Relaxed point defects in GaGe2Sb (I-42d)

Each is one defect in a periodic cell, named by the atoms that it adds and removes. Nearby atoms may have rearranged, and its site needn't be the most stable one. Unless it was free, the lattice is the bulk crystal's, which may come from another functional.

One interstitial S atom (Ga16Ge32SSb16), relaxed in r2SCAN+rVV10 with the lattice free:
65
Lattice="-11.9684 -0.0284 -0.0206 -0.0282 -11.7679 0.0098 0.0206 -0.0099 11.8453" pbc="T T T"
Ga -0.034 0.001 0.006
Sb -8.999 -8.762 0.082
Ge -9.716 -5.068 0.759
S -11.736 -4.122 1.098
Ge -10.689 -10.314 1.457
Ge -4.741 -10.3 1.462
Ge -1.497 -7.477 1.546
Ge -4.702 -4.415 1.471
Ge -7.212 -1.398 1.532
Ge -1.427 -1.393 1.505
Ge -7.231 -7.404 1.55
Sb -9.029 -11.785 2.95
Sb -3.105 -11.722 2.97
Ga -5.978 -8.88 3.008
Ga -0.033 -8.853 2.988
Sb -3.089 -5.909 2.996
Ga -5.965 -2.946 2.99
Sb -8.867 -5.971 3.074
Ga -0.251 -2.886 3.059
Ge -7.539 -10.134 4.449
Ge -10.48 -1.735 4.372
Ge -1.551 -10.137 4.458
Ge -10.521 -7.574 4.453
Ge -4.538 -7.565 4.501
Ge -1.575 -4.313 4.51
Ge -7.474 -4.219 4.479
Ge -4.491 -1.642 4.469
Sb -6.05 -11.778 5.93
Sb -6.083 -5.929 5.94
Ga -9.01 -2.964 5.934
Ga -3.012 -2.96 5.939
Sb -0.037 -0.063 5.89
Ga -9.054 -8.887 5.952
Ga -3.02 -8.846 5.958
Sb -0.044 -5.921 5.972
Ge -4.368 -4.458 7.306
Ge -10.427 -10.345 7.397
Ge -4.37 -10.319 7.409
Ge -10.334 -4.451 7.4
Ge -7.684 -1.473 7.401
Ge -1.68 -1.508 7.423
Ge -1.666 -7.45 7.451
Ge -7.753 -7.398 7.45
Ga -3.128 -5.964 8.753
Sb -5.898 -2.899 8.783
Ga -9.077 -11.788 8.875
Ga -3.009 -11.759 8.884
Sb -6.045 -8.859 8.893
Ga -8.968 -5.827 8.933
Sb -0.024 -2.978 8.925
Sb -11.899 -8.775 8.976
Ge -1.761 -4.569 10.198
Ge -7.309 -4.537 10.237
Ge -1.474 -10.48 10.312
Ge -4.503 -1.245 10.342
Ge -7.598 -10.459 10.361
Ge -4.524 -7.224 10.358
Ge -10.47 -1.355 10.388
Ge -10.365 -6.819 10.729
Sb -8.661 -2.831 11.718
Ga -6.046 -11.719 11.814
Sb -3.045 -8.913 11.819
Ga -0.551 -5.98 11.754
Ga -5.99 -5.909 11.839
Sb -3.054 -2.907 11.838
